Relaxed crystal structures

NaZn4Sb3 (R-3m), relaxed in r2SCAN:
{"group": "R-3m", "cell": {"a": 4.421, "c": 34.907}, "sites": [["Na", "3a", 0, 0, 0], ["Sb", "3b", 0, 0, 0.5], ["Sb", "6c", 0, 0, 0.2746], ["Zn", "6c", 0, 0, 0.4112], ["Zn", "6c", 0, 0, 0.1992]]}

NaZn4SbAs2 (R-3m), relaxed in r2SCAN:
{"group": "R-3m", "cell": {"a": 4.215, "c": 33.802}, "sites": [["Na", "3a", 0, 0, 0], ["Sb", "3b", 0, 0, 0.5], ["As", "6c", 0, 0, 0.2756], ["Zn", "6c", 0, 0, 0.4036], ["Zn", "6c", 0, 0, 0.2031]]}

KZn4SbAs2 (R-3m), relaxed in r2SCAN:
{"group": "R-3m", "cell": {"a": 4.24, "c": 35.943}, "sites": [["K", "3a", 0, 0, 0], ["Sb", "3b", 0, 0, 0.5], ["As", "6c", 0, 0, 0.2685], ["Zn", "6c", 0, 0, 0.4105], ["Zn", "6c", 0, 0, 0.2005]]}

KZn4BiAs2 (R-3m), relaxed in r2SCAN:
{"group": "R-3m", "cell": {"a": 4.26, "c": 36.753}, "sites": [["K", "3a", 0, 0, 0], ["Bi", "3b", 0, 0, 0.5], ["As", "6c", 0, 0, 0.2695], ["Zn", "6c", 0, 0, 0.4081], ["Zn", "6c", 0, 0, 0.2029]]}

NaZn4Sb2As (R-3m), relaxed in r2SCAN:
{"group": "R-3m", "cell": {"a": 4.342, "c": 33.886}, "sites": [["Na", "3a", 0, 0, 0], ["As", "3b", 0, 0, 0.5], ["Sb", "6c", 0, 0, 0.2726], ["Zn", "6c", 0, 0, 0.4175], ["Zn", "6c", 0, 0, 0.1952]]}

KZn4SbAs2 (R-3m), relaxed in PBE:
{"group": "R-3m", "cell": {"a": 4.286, "c": 36.52}, "sites": [["K", "3a", 0, 0, 0], ["Sb", "3b", 0, 0, 0.5], ["As", "6c", 0, 0, 0.2686], ["Zn", "6c", 0, 0, 0.4111], ["Zn", "6c", 0, 0, 0.2009]]}

LiZn4As3 (R-3m), relaxed in PBE:
{"group": "R-3m", "cell": {"a": 4.158, "c": 31.337}, "sites": [["Li", "3a", 0, 0, 0], ["As", "3b", 0, 0, 0.5], ["As", "6c", 0, 0, 0.2809], ["Zn", "6c", 0, 0, 0.4035], ["Zn", "6c", 0, 0, 0.2016]]}

RbZn4Sb3 (R-3m), relaxed in PBE:
{"group": "R-3m", "cell": {"a": 4.512, "c": 38.534}, "sites": [["Rb", "3a", 0, 0, 0], ["Sb", "3b", 0, 0, 0.5], ["Sb", "6c", 0, 0, 0.2646], ["Zn", "6c", 0, 0, 0.4192], ["Zn", "6c", 0, 0, 0.1957]]}

KZn4SbP2 (R-3m), relaxed in PBE:
{"group": "R-3m", "cell": {"a": 4.162, "c": 36.366}, "sites": [["K", "3a", 0, 0, 0], ["Sb", "3b", 0, 0, 0.5], ["P", "6c", 0, 0, 0.2684], ["Zn", "6c", 0, 0, 0.4077], ["Zn", "6c", 0, 0, 0.2029]]}

CsZn4SbP2 (R-3m), relaxed in r2SCAN:
{"group": "R-3m", "cell": {"a": 4.15, "c": 37.953}, "sites": [["Cs", "3a", 0, 0, 0], ["Sb", "3b", 0, 0, 0.5], ["P", "6c", 0, 0, 0.2619], ["Zn", "6c", 0, 0, 0.4138], ["Zn", "6c", 0, 0, 0.2]]}

AgZn4As3 (R-3m), relaxed in PBE:
{"group": "R-3m", "cell": {"a": 4.178, "c": 31.641}, "sites": [["Ag", "3a", 0, 0, 0], ["As", "3b", 0, 0, 0.5], ["As", "6c", 0, 0, 0.2803], ["Zn", "6c", 0, 0, 0.4059], ["Zn", "6c", 0, 0, 0.2013]]}

CsZn4SbAs2 (R-3m), relaxed in r2SCAN:
{"group": "R-3m", "cell": {"a": 4.258, "c": 38.156}, "sites": [["Cs", "3a", 0, 0, 0], ["Sb", "3b", 0, 0, 0.5], ["As", "6c", 0, 0, 0.2623], ["Zn", "6c", 0, 0, 0.4162], ["Zn", "6c", 0, 0, 0.1983]]}
